Relaxed structures from a DFT study of these cases:
- MoO2Cl2 adsorbed on a full inhibitor layer of thiophene (bound by thiophene → C4H3S* + ½ H2; 3.9 per nm²) on bare TiN(100)
- the reaction MoO2Cl2 → MoO2Cl* + Cl* at a full inhibitor layer of thiophene (bound by thiophene → C4H3S* + ½ H2; 3.9 per nm²) on bare TiN(100)
- the reaction [C4H3S]* + MoO2Cl2 → Cl* + [C4H3S]MoO2Cl* at a full inhibitor layer of thiophene (bound by thiophene → C4H3S* + ½ H2; 3.9 per nm²) on bare TiN(100)
- MoO2Cl2 adsorbed on a full inhibitor layer of thiophene (bound by thiophene → C4H3S* + ½ H2; 3.9 per nm²), less one molecule per cell, on bare TiN(100)
- the reaction MoO2Cl2 → MoO2Cl* + Cl* at a full inhibitor layer of thiophene (bound by thiophene → C4H3S* + ½ H2; 3.9 per nm²), less one molecule per cell, on bare TiN(100)

They can include metastable forms and reference structures, such as a clean host or a free molecule. Learned potentials proposed many of the starting structures, and made any amorphous part.

A slab (C24Cl2H18MoN80O2S6Ti80), relaxed in r2SCAN+rVV10 with the first 80 atoms held:
213
Lattice="13.3585 0 0 0 13.3585 0 0 0 25" pbc="T T F"
N 0 0 6
N 6.679 0 6
Ti 4.676 0.668 6
Ti 11.355 0.668 6
N 2.672 1.336 6
N 9.351 1.336 6
Ti 0.668 2.004 6
Ti 7.347 2.004 6
N 5.343 2.672 6
N 12.023 2.672 6
Ti 3.34 3.34 6
Ti 10.019 3.34 6
N 1.336 4.008 6
N 8.015 4.008 6
Ti 6.011 4.676 6
Ti 12.691 4.676 6
N 4.008 5.343 6
N 10.687 5.343 6
Ti 2.004 6.011 6
Ti 8.683 6.011 6
N 0 6.679 6
N 6.679 6.679 6
Ti 4.676 7.347 6
Ti 11.355 7.347 6
N 2.672 8.015 6
N 9.351 8.015 6
Ti 0.668 8.683 6
Ti 7.347 8.683 6
N 5.343 9.351 6
N 12.023 9.351 6
Ti 3.34 10.019 6
Ti 10.019 10.019 6
N 1.336 10.687 6
N 8.015 10.687 6
Ti 6.011 11.355 6
Ti 12.691 11.355 6
N 4.008 12.023 6
N 10.687 12.023 6
Ti 2.004 12.691 6
Ti 8.683 12.691 6
Ti 0 0 8.112
Ti 6.679 0 8.112
N 4.676 0.668 8.112
N 11.355 0.668 8.112
Ti 2.672 1.336 8.112
Ti 9.351 1.336 8.112
N 0.668 2.004 8.112
N 7.347 2.004 8.112
Ti 5.343 2.672 8.112
Ti 12.023 2.672 8.112
N 3.34 3.34 8.112
N 10.019 3.34 8.112
Ti 1.336 4.008 8.112
Ti 8.015 4.008 8.112
N 6.011 4.676 8.112
N 12.691 4.676 8.112
Ti 4.008 5.343 8.112
Ti 10.687 5.343 8.112
N 2.004 6.011 8.112
N 8.683 6.011 8.112
Ti 0 6.679 8.112
Ti 6.679 6.679 8.112
N 4.676 7.347 8.112
N 11.355 7.347 8.112
Ti 2.672 8.015 8.112
Ti 9.351 8.015 8.112
N 0.668 8.683 8.112
N 7.347 8.683 8.112
Ti 5.343 9.351 8.112
Ti 12.023 9.351 8.112
N 3.34 10.019 8.112
N 10.019 10.019 8.112
Ti 1.336 10.687 8.112
Ti 8.015 10.687 8.112
N 6.011 11.355 8.112
N 12.691 11.355 8.112
Ti 4.008 12.023 8.112
Ti 10.687 12.023 8.112
N 2.004 12.691 8.112
N 8.683 12.691 8.112
N 13.353 0 10.248
Ti 11.348 0.638 10.224
Ti 4.674 0.694 10.225
N 2.67 1.333 10.228
N 9.349 1.341 10.246
Ti 0.671 1.982 10.23
Ti 7.336 2.011 10.232
N 5.345 2.676 10.247
N 12.02 2.666 10.246
Ti 3.361 3.318 10.217
Ti 9.997 3.326 10.235
N 1.334 4 10.242
Ti 6.023 4.669 10.236
Ti 12.68 4.705 10.198
N 4.012 5.348 10.244
N 10.679 5.33 10.245
Ti 2.001 6.011 10.197
Ti 8.688 6.037 10.247
Ti 4.715 7.366 10.223
N 2.675 8.016 10.244
Ti 0.638 8.684 10.225
Ti 7.344 8.664 10.237
N 5.354 9.352 10.249
Ti 3.36 10.006 10.23
N 1.335 10.686 10.248
Ti 6.018 11.329 10.224
Ti 12.668 11.383 10.241
N 4.008 12.026 10.242
Ti 1.982 12.702 10.219
Ti 8.717 12.712 10.234
N 6.684 13.356 10.249
N 8.016 4.016 10.261
N 6.684 6.671 10.252
N 13.354 6.685 10.25
Ti 11.342 7.34 10.334
N 9.35 8.019 10.25
N 12.022 9.358 10.269
Ti 10.025 10.005 10.255
N 8.021 10.688 10.262
N 10.68 12.014 10.278
Ti 12.028 2.652 12.227
Ti 4.006 5.343 12.238
Ti 2.678 8.013 12.243
Ti 4.026 12.012 12.235
Ti 6.669 0.025 12.254
N 4.678 0.647 12.309
Ti 2.662 1.326 12.277
N 0.661 2.016 12.347
N 7.306 2.02 12.327
N 10.02 3.314 12.336
N 3.32 3.358 12.283
Ti 1.33 4.02 12.261
Ti 7.998 3.989 12.307
N 12.708 4.645 12.254
N 5.987 4.656 12.306
N 2.037 6.007 12.272
N 8.687 6.001 12.281
N 11.366 7.365 12.318
N 0.692 8.691 12.313
N 7.353 8.672 12.337
N 10.007 10.012 12.318
Ti 1.365 10.7 12.27
Ti 7.996 10.702 12.298
N 6.011 11.395 12.287
N 12.691 11.361 12.308
N 2.026 12.69 12.286
N 8.665 12.698 12.321
N 11.362 0.677 12.358
Ti 0.063 6.671 12.379
N 4.672 7.345 12.371
Ti 5.309 9.348 12.45
Ti 12.065 9.389 12.406
N 3.336 10.022 12.375
Ti 0.015 0.019 12.47
Ti 9.356 1.36 12.473
Ti 5.316 2.694 12.496
Ti 10.734 5.291 12.458
Ti 6.652 6.689 12.477
Ti 10.669 12.033 12.525
Ti 9.307 8.028 12.653
Mo 11.457 6.999 14.31
O 10.929 5.26 14.427
O 9.664 7.858 14.389
C 5.597 9.76 14.53
C 9.08 1.447 14.567
C 4.767 2.562 14.589
C 6.807 6.318 14.57
C 0.372 13.137 14.57
S 3.134 1.984 14.785
C 0.214 6.504 14.755
Cl 10.524 11.922 14.774
S 7.881 5.014 14.924
Cl 12.224 9.296 14.86
S 0.819 4.852 14.983
C 1.306 7.339 15.033
H 1.195 8.416 15.026
S 7.259 9.987 14.97
S 1.464 11.842 14.951
S 7.891 0.371 15.182
C 2.422 5.336 15.376
C 2.52 6.702 15.373
H 10.427 2.867 15.507
H 3.74 10.294 15.503
C 4.824 10.302 15.536
C 9.662 2.106 15.635
H 3.186 4.608 15.615
H 3.434 7.23 15.614
C 13.117 0.148 15.748
H 12.356 0.92 15.788
C 5.386 2.373 15.803
C 6.188 6.668 15.754
H 5.516 7.514 15.822
H 6.412 2.657 15.974
C 3.34 1.403 16.387
C 6.909 10.83 16.426
C 7.454 4.895 16.58
C 5.556 10.886 16.613
C 1.029 11.753 16.61
C 8.16 0.781 16.821
C 4.595 1.742 16.809
H 2.527 0.941 16.927
C 9.159 1.72 16.904
C 6.555 5.882 16.88
C 0.126 12.742 16.89
H 7.702 11.16 17.078
H 7.919 4.171 17.231
H 1.483 11.042 17.283
H 5.094 11.323 17.49
H 7.598 0.324 17.621
H 4.946 1.554 17.817
H 9.521 2.113 17.847
H 6.187 6.056 17.884
H 13.089 12.915 17.884
